Relaxed surfaces of Mn5B6 (Cmmm)

Miller indices refer to the conventional cell with roughly a = 2.9 Å, b = 20.3 Å, c = 3.0 Å. A slab's termination, or an adsorbate's site, needn't be the most stable one. Unless it was free, the lattice is the bulk crystal's, which may come from another functional.

A (010) slab (6 B and 5 Mn atoms, net moment 11.5 μB), relaxed in RPBE with the first 6 atoms held:
11
Lattice="2.9736 0 0 0 2.9963 0 0 0 22.8809" pbc="T T F"
Mn 0 0 5.865
B 1.487 1.498 6.454
B 0 1.498 7.405
Mn 1.487 0 8.296
B 0 1.498 9.142
B 1.487 1.498 10.111
Mn 0 0 10.66
Mn 1.487 1.498 12.313
B 0 0 12.879
B 1.487 0 13.929
Mn 0 1.498 14.532

A (010) slab with H added as an adsorbate (30 B, 1 H and 25 Mn atoms, net moment 56.7 μB), relaxed in RPBE with the first 30 atoms held:
56
Lattice="-5.9473 2.9963 0 -2.9736 -5.9926 0 0 0 22.8809" pbc="T T F"
Mn -5.947 -2.996 5.865
Mn -2.974 -2.996 5.865
Mn -5.947 0 5.865
Mn -2.974 0 5.865
Mn 0 0 5.865
B -4.46 -4.494 6.454
B -7.434 -1.498 6.454
B -4.46 -1.498 6.454
B -1.487 -1.498 6.454
B -4.46 1.498 6.454
B -2.974 -4.494 7.405
B -5.947 -1.498 7.405
B -2.974 -1.498 7.405
B -5.947 1.498 7.405
B -2.974 1.498 7.405
Mn -7.434 -2.996 8.296
Mn -4.46 -2.996 8.296
Mn -1.487 -2.996 8.296
Mn -4.46 0 8.296
Mn -1.487 0 8.296
B -2.974 -4.494 9.142
B -5.947 -1.498 9.142
B -2.974 -1.498 9.142
B -5.947 1.498 9.142
B -2.974 1.498 9.142
B -4.46 -4.494 10.111
B -7.434 -1.498 10.111
B -4.46 -1.498 10.111
B -1.487 -1.498 10.111
B -4.46 1.498 10.111
Mn -5.947 -2.996 10.663
Mn -2.972 -2.994 10.658
Mn -5.944 -0.002 10.664
Mn -2.977 0.002 10.664
Mn -0.002 -0.002 10.658
Mn -4.465 -4.481 12.301
Mn -7.429 -1.512 12.301
Mn -4.447 -1.498 12.331
Mn -1.487 -1.498 12.307
Mn -4.474 1.499 12.332
B -5.947 -2.996 12.885
B -2.974 -2.995 12.875
B -5.941 -0.001 12.887
B -2.98 0.001 12.887
B 0 -0.001 12.876
B -7.444 -3.005 13.94
B -4.451 -2.988 13.94
B -7.432 -0.039 13.878
B -1.489 0.039 13.878
B -4.461 0 13.951
Mn -5.951 -4.483 14.527
Mn -2.974 -4.494 14.501
Mn -5.943 -1.509 14.527
Mn -2.878 -1.499 14.591
Mn -6.043 1.499 14.591
H -1.487 -1.499 15.704

A (010) slab with H added as an adsorbate (30 B, 1 H and 25 Mn atoms, net moment 56.7 μB), relaxed in RPBE with the first 25 atoms held:
56
Lattice="-5.9473 2.9963 0 -2.9736 -5.9926 0 0 0 22.8809" pbc="T T F"
Mn -2.974 -4.494 5.843
Mn -5.947 -1.498 5.843
Mn -2.974 -1.498 5.843
Mn -5.947 1.498 5.843
Mn -2.974 1.498 5.843
B -7.434 -2.996 6.447
B -4.46 -2.996 6.447
B -1.487 -2.996 6.447
B -4.46 0 6.447
B -1.487 0 6.447
B -5.947 -2.996 7.496
B -2.974 -2.996 7.496
B -5.947 0 7.496
B -2.974 0 7.496
B 0 0 7.496
Mn -4.46 -4.494 8.063
Mn -7.434 -1.498 8.063
Mn -4.46 -1.498 8.063
Mn -1.487 -1.498 8.063
Mn -4.46 1.498 8.063
Mn -5.947 -2.996 9.712
Mn -2.974 -2.996 9.712
Mn -5.947 0 9.712
Mn -2.974 0 9.712
Mn 0 0 9.712
B -4.461 -4.495 10.265
B -7.435 -1.499 10.265
B -4.459 -1.5 10.263
B -1.488 -1.496 10.263
B -4.459 1.499 10.265
B -5.944 -4.495 11.233
B -2.977 -4.494 11.233
B -5.946 -1.501 11.228
B -2.974 -1.498 11.232
B -5.949 1.501 11.228
Mn -7.434 -2.995 12.072
Mn -4.469 -2.993 12.091
Mn -1.495 -2.991 12.064
Mn -4.453 -0.004 12.065
Mn -1.478 -0.002 12.091
B -5.931 -4.491 12.973
B -2.99 -4.497 12.974
B -5.938 -1.503 12.966
B -2.974 -1.499 12.976
B -5.956 1.505 12.967
B -4.461 -4.495 13.943
B -7.436 -1.455 13.868
B -4.471 -1.521 13.933
B -1.476 -1.476 13.935
B -4.459 1.455 13.868
Mn -2.963 -2.993 14.504
Mn -5.948 0 14.464
Mn -2.984 -0.005 14.505
Mn -8.784 -2.997 14.57
Mn -6.083 -2.995 14.568
H -7.426 -2.993 15.714

A (010) slab with H added as an adsorbate (30 B, 1 H and 25 Mn atoms, net moment 56.7 μB), relaxed in RPBE with the first 30 atoms held:
56
Lattice="-5.9473 2.9963 0 -2.9736 -5.9926 0 0 0 22.8809" pbc="T T F"
Mn -5.947 -2.996 5.865
Mn -2.974 -2.996 5.865
Mn -5.947 0 5.865
Mn -2.974 0 5.865
Mn 0 0 5.865
B -4.46 -4.494 6.454
B -7.434 -1.498 6.454
B -4.46 -1.498 6.454
B -1.487 -1.498 6.454
B -4.46 1.498 6.454
B -2.974 -4.494 7.405
B -5.947 -1.498 7.405
B -2.974 -1.498 7.405
B -5.947 1.498 7.405
B -2.974 1.498 7.405
Mn -7.434 -2.996 8.296
Mn -4.46 -2.996 8.296
Mn -1.487 -2.996 8.296
Mn -4.46 0 8.296
Mn -1.487 0 8.296
B -2.974 -4.494 9.142
B -5.947 -1.498 9.142
B -2.974 -1.498 9.142
B -5.947 1.498 9.142
B -2.974 1.498 9.142
B -4.46 -4.494 10.111
B -7.434 -1.498 10.111
B -4.46 -1.498 10.111
B -1.487 -1.498 10.111
B -4.46 1.498 10.111
Mn -5.947 -2.996 10.663
Mn -2.973 -2.997 10.661
Mn -5.948 0 10.663
Mn -2.973 0 10.663
Mn 0 0.001 10.661
Mn -4.457 -4.496 12.314
Mn -7.438 -1.496 12.314
Mn -4.461 -1.497 12.311
Mn -1.487 -1.498 12.314
Mn -4.46 1.497 12.311
B -2.972 -5.987 12.879
B -5.947 -2.996 12.884
B -2.975 -3.002 12.879
B -5.947 -0.001 12.887
B -2.974 0.001 12.887
B -7.435 -2.991 13.919
B -4.46 -3.002 13.919
B -7.436 -0.007 13.922
B -4.46 0 13.937
B -1.485 0.007 13.922
Mn -2.974 -1.511 14.548
Mn -5.947 1.511 14.548
Mn -5.936 -4.492 14.554
Mn -2.974 -4.494 14.551
Mn -5.959 -1.501 14.554
H -2.974 -4.494 16.153

A (010) slab (30 B and 25 Mn atoms, net moment 57.5 μB), relaxed in RPBE with the first 25 atoms held:
55
Lattice="-5.9473 2.9963 0 -2.9736 -5.9926 0 0 0 22.8809" pbc="T T F"
Mn -2.974 -4.494 5.843
Mn -5.947 -1.498 5.843
Mn -2.974 -1.498 5.843
Mn -5.947 1.498 5.843
Mn -2.974 1.498 5.843
B -7.434 -2.996 6.447
B -4.46 -2.996 6.447
B -1.487 -2.996 6.447
B -4.46 0 6.447
B -1.487 0 6.447
B -5.947 -2.996 7.496
B -2.974 -2.996 7.496
B -5.947 0 7.496
B -2.974 0 7.496
B 0 0 7.496
Mn -4.46 -4.494 8.063
Mn -7.434 -1.498 8.063
Mn -4.46 -1.498 8.063
Mn -1.487 -1.498 8.063
Mn -4.46 1.498 8.063
Mn -5.947 -2.996 9.712
Mn -2.974 -2.996 9.712
Mn -5.947 0 9.712
Mn -2.974 0 9.712
Mn 0 0 9.712
B -4.46 -4.494 10.265
B -7.434 -1.498 10.265
B -4.461 -1.498 10.265
B -1.487 -1.498 10.265
B -4.46 1.498 10.265
B -2.973 -4.495 11.23
B -5.948 -1.499 11.231
B -2.974 -1.498 11.229
B -5.947 1.498 11.23
B -2.974 1.498 11.23
Mn -7.434 -2.997 12.078
Mn -4.461 -2.998 12.077
Mn -1.487 -2.997 12.077
Mn -4.46 -0.001 12.077
Mn -1.486 0 12.077
B -2.973 -4.495 12.969
B -5.947 -1.498 12.97
B -2.974 -1.499 12.969
B -5.947 1.497 12.97
B -2.974 1.498 12.969
B -4.46 -4.494 13.92
B -7.434 -1.499 13.921
B -4.46 -1.499 13.921
B -1.487 -1.497 13.921
B -4.46 1.499 13.921
Mn -5.948 -2.996 14.509
Mn -2.973 -2.997 14.507
Mn -5.947 0 14.506
Mn -2.974 0.001 14.507
Mn 0 0 14.509

A (010) slab with CH3 added as an adsorbate (30 B, 1 C, 3 H and 25 Mn atoms, net moment 56.7 μB), relaxed in RPBE with the first 30 atoms held:
59
Lattice="-5.9473 2.9963 0 -2.9736 -5.9926 0 0 0 22.8809" pbc="T T F"
Mn -5.947 -2.996 5.865
Mn -2.974 -2.996 5.865
Mn -5.947 0 5.865
Mn -2.974 0 5.865
Mn 0 0 5.865
B -4.46 -4.494 6.454
B -7.434 -1.498 6.454
B -4.46 -1.498 6.454
B -1.487 -1.498 6.454
B -4.46 1.498 6.454
B -2.974 -4.494 7.405
B -5.947 -1.498 7.405
B -2.974 -1.498 7.405
B -5.947 1.498 7.405
B -2.974 1.498 7.405
Mn -7.434 -2.996 8.296
Mn -4.46 -2.996 8.296
Mn -1.487 -2.996 8.296
Mn -4.46 0 8.296
Mn -1.487 0 8.296
B -2.974 -4.494 9.142
B -5.947 -1.498 9.142
B -2.974 -1.498 9.142
B -5.947 1.498 9.142
B -2.974 1.498 9.142
B -4.46 -4.494 10.111
B -7.434 -1.498 10.111
B -4.46 -1.498 10.111
B -1.487 -1.498 10.111
B -4.46 1.498 10.111
Mn -5.947 -2.999 10.661
Mn -2.975 -2.998 10.66
Mn -5.946 0.002 10.66
Mn -2.974 0.002 10.661
Mn 0 0 10.664
Mn -4.465 -4.493 12.323
Mn -7.431 -1.499 12.304
Mn -4.46 -1.499 12.306
Mn -1.489 -1.496 12.305
Mn -4.456 1.497 12.322
B -5.946 -3.01 12.887
B -2.972 -2.999 12.874
B -5.948 0.003 12.875
B -2.973 0.014 12.888
B 0.001 0 12.881
B -7.432 -2.997 13.916
B -4.459 -2.998 13.92
B -7.433 0 13.926
B -4.46 -0.001 13.918
B -1.486 0.003 13.92
Mn -2.969 -4.493 14.532
Mn -5.945 -1.501 14.513
Mn -2.974 -1.496 14.513
Mn -5.948 1.497 14.537
Mn -2.974 1.499 14.646
C -3.031 1.499 16.702
H -5.466 -3.615 17.087
H -2.541 0.594 17.09
H -4.064 1.527 17.076

A (010) slab with CH3 added as an adsorbate (30 B, 1 C, 3 H and 25 Mn atoms, net moment 56.6 μB), relaxed in RPBE with the first 25 atoms held:
59
Lattice="-5.9473 2.9963 0 -2.9736 -5.9926 0 0 0 22.8809" pbc="T T F"
Mn -2.974 -4.494 5.843
Mn -5.947 -1.498 5.843
Mn -2.974 -1.498 5.843
Mn -5.947 1.498 5.843
Mn -2.974 1.498 5.843
B -7.434 -2.996 6.447
B -4.46 -2.996 6.447
B -1.487 -2.996 6.447
B -4.46 0 6.447
B -1.487 0 6.447
B -5.947 -2.996 7.496
B -2.974 -2.996 7.496
B -5.947 0 7.496
B -2.974 0 7.496
B 0 0 7.496
Mn -4.46 -4.494 8.063
Mn -7.434 -1.498 8.063
Mn -4.46 -1.498 8.063
Mn -1.487 -1.498 8.063
Mn -4.46 1.498 8.063
Mn -5.947 -2.996 9.712
Mn -2.974 -2.996 9.712
Mn -5.947 0 9.712
Mn -2.974 0 9.712
Mn 0 0 9.712
B -4.46 -4.496 10.265
B -7.435 -1.5 10.264
B -4.46 -1.498 10.263
B -1.486 -1.496 10.264
B -4.461 1.499 10.265
B -2.974 -4.498 11.233
B -5.948 -1.5 11.229
B -2.973 -1.497 11.229
B -5.947 1.501 11.234
B -2.974 1.498 11.229
Mn -7.445 -2.994 12.098
Mn -4.466 -2.993 12.068
Mn -1.487 -2.997 12.064
Mn -4.456 -0.002 12.068
Mn -1.476 -0.002 12.097
B -2.972 -4.505 12.971
B -5.945 -1.495 12.969
B -2.977 -1.501 12.969
B -5.948 1.508 12.971
B -2.974 1.498 12.965
B -4.458 -4.5 13.91
B -7.434 -1.504 13.911
B -4.46 -1.497 13.928
B -1.487 -1.494 13.911
B -4.463 1.506 13.912
Mn -5.941 -3 14.495
Mn -2.973 -3.006 14.479
Mn -5.949 0.01 14.481
Mn -2.979 0.004 14.496
Mn -0.007 0.001 14.649
C -0.06 0.006 16.707
H -2.557 -5.075 17.095
H -1.102 -0.027 17.057
H -5.472 2.126 17.098
